Relaxed crystal structures

Y3Ni13B2 (P6/mmm), relaxed in r2SCAN:
{"group": "P6/mmm", "cell": {"a": 4.911, "c": 10.795}, "sites": [["Y", "1a", 0, 0, 0], ["Y", "2e", 0, 0, 0.3272], ["Ni", "3g", 0.5, 0, 0.5], ["Ni", "4h", "1/3", "2/3", 0.3198], ["Ni", "6i", 0.5, 0, 0.1338], ["B", "2c", "1/3", "2/3", 0]]}

YCo4B (P6/mmm), relaxed in PBE:
{"group": "P6/mmm", "cell": {"a": 5.012, "c": 6.811}, "sites": [["Y", "1a", 0, 0, 0], ["Y", "1b", 0, 0, 0.5], ["Co", "2c", "1/3", "2/3", 0], ["Co", "6i", 0.5, 0, 0.2883], ["B", "2d", "1/3", "2/3", 0.5]]}

YFe4B (P6/mmm), relaxed in r2SCAN:
{"group": "P6/mmm", "cell": {"a": 5.077, "c": 7.053}, "sites": [["Y", "1a", 0, 0, 0], ["Y", "1b", 0, 0, 0.5], ["Fe", "2c", "1/3", "2/3", 0], ["Fe", "6i", 0.5, 0, 0.2852], ["B", "2d", "1/3", "2/3", 0.5]]}

YMn3B2 (P6/mmm), relaxed in r2SCAN:
{"group": "P6/mmm", "cell": {"a": 5.23, "c": 3.109}, "sites": [["Y", "1a", 0, 0, 0], ["Mn", "3g", 0.5, 0, 0.5], ["B", "2c", "1/3", "2/3", 0]]}

YMnB4 (Cmmm), relaxed in r2SCAN:
{"group": "Cmmm", "cell": {"a": 7.332, "b": 9.36, "c": 3.409}, "sites": [["Y", "4i", 0, 0.3018, 0], ["Mn", "4g", 0.1732, 0, 0], ["B", "4h", 0.3726, 0, 0.5], ["B", "4j", 0, 0.0912, 0.5], ["B", "8q", 0.2227, 0.1563, 0.5]]}

YMn4B4 (P42/nmc), relaxed in r2SCAN:
{"group": "P4_2/nmc", "origin": 1, "cell": {"a": 5.165, "c": 7.247}, "sites": [["Y", "2b", 0, 0, 0.5], ["Mn", "8g", 0, 0.2479, 0.1386], ["B", "8g", 0, 0.3311, 0.8434]]}

YFe4B4 (P42/n), relaxed in r2SCAN:
{"group": "P4_2/n", "origin": 2, "cell": {"a": 6.989, "c": 3.872}, "sites": [["Y", "2b", 0.25, 0.25, 0.75], ["Fe", "8g", 0.6154, 0.131, 0.1331], ["B", "8g", 0.5814, 0.0535, 0.6379]]}

YMn2B2 (I4/mmm), relaxed in r2SCAN:
{"group": "I4/mmm", "cell": {"a": 3.623, "c": 9.486}, "sites": [["Y", "2a", 0, 0, 0], ["Mn", "4d", 0, 0.5, 0.25], ["B", "4e", 0, 0, 0.4016]]}

YMn4B (P6/mmm), relaxed in r2SCAN:
{"group": "P6/mmm", "cell": {"a": 5.315, "c": 7.171}, "sites": [["Y", "1a", 0, 0, 0], ["Y", "1b", 0, 0, 0.5], ["Mn", "2c", "1/3", "2/3", 0], ["Mn", "6i", 0.5, 0, 0.2929], ["B", "2d", "1/3", "2/3", 0.5]]}

YCo3B2 (P6/mmm), relaxed in r2SCAN:
{"group": "P6/mmm", "cell": {"a": 5.028, "c": 2.937}, "sites": [["Y", "1a", 0, 0, 0], ["Co", "3g", 0.5, 0, 0.5], ["B", "2c", "1/3", "2/3", 0]]}

YMn3B2 (P6/mmm), relaxed in PBE:
{"group": "P6/mmm", "cell": {"a": 5.238, "c": 2.996}, "sites": [["Y", "1a", 0, 0, 0], ["Mn", "3g", 0.5, 0, 0.5], ["B", "2c", "1/3", "2/3", 0]]}
